Relaxed crystal structures

TiMnIr2 (P4/mmm), relaxed in r2SCAN:
{"group": "P4/mmm", "cell": {"a": 4.059, "c": 3.473}, "sites": [["Ti", "1a", 0, 0, 0], ["Mn", "1c", 0.5, 0.5, 0], ["Ir", "2e", 0, 0.5, 0.5]]}

MnIr2 (Cm), relaxed in r2SCAN:
{"group": "Cm", "cell": {"a": 9.834, "b": 2.737, "c": 6.424, "beta": 103.56}, "sites": [["Mn", "2a", 0, 0, 0], ["Mn", "2a", 0.3246, 0, 0.6611], ["Ir", "2a", 0.0494, 0, 0.6126], ["Ir", "2a", 0.3836, 0, 0.2775], ["Ir", "2a", 0.6603, 0, 0.3284], ["Ir", "2a", 0.7216, 0, 0.9413]]}

MnIr2 (C2/m), relaxed in r2SCAN:
{"group": "C2/m", "cell": {"a": 14.127, "b": 2.729, "c": 4.632, "beta": 109.76}, "sites": [["Mn", "4i", 0.1633, 0, 0.0014], ["Ir", "2b", 0, 0.5, 0], ["Ir", "2c", 0, 0, 0.5], ["Ir", "4i", 0.3314, 0, 0.4925]]}

HfMnIr2 (P4/mmm), relaxed in r2SCAN:
{"group": "P4/mmm", "cell": {"a": 4.182, "c": 3.566}, "sites": [["Hf", "1a", 0, 0, 0], ["Mn", "1c", 0.5, 0.5, 0], ["Ir", "2e", 0, 0.5, 0.5]]}

TaMnIr2 (P4/mmm), relaxed in r2SCAN:
{"group": "P4/mmm", "cell": {"a": 4.035, "c": 3.637}, "sites": [["Ta", "1a", 0, 0, 0], ["Mn", "1c", 0.5, 0.5, 0], ["Ir", "2e", 0, 0.5, 0.5]]}

Ca2MnIr3 (R-3m), relaxed in r2SCAN:
{"group": "R-3m", "cell": {"a": 5.446, "c": 12.493}, "sites": [["Ca", "6c", 0, 0, 0.3769], ["Mn", "3a", 0, 0, 0], ["Ir", "9d", 0.5, 0, 0.5]]}
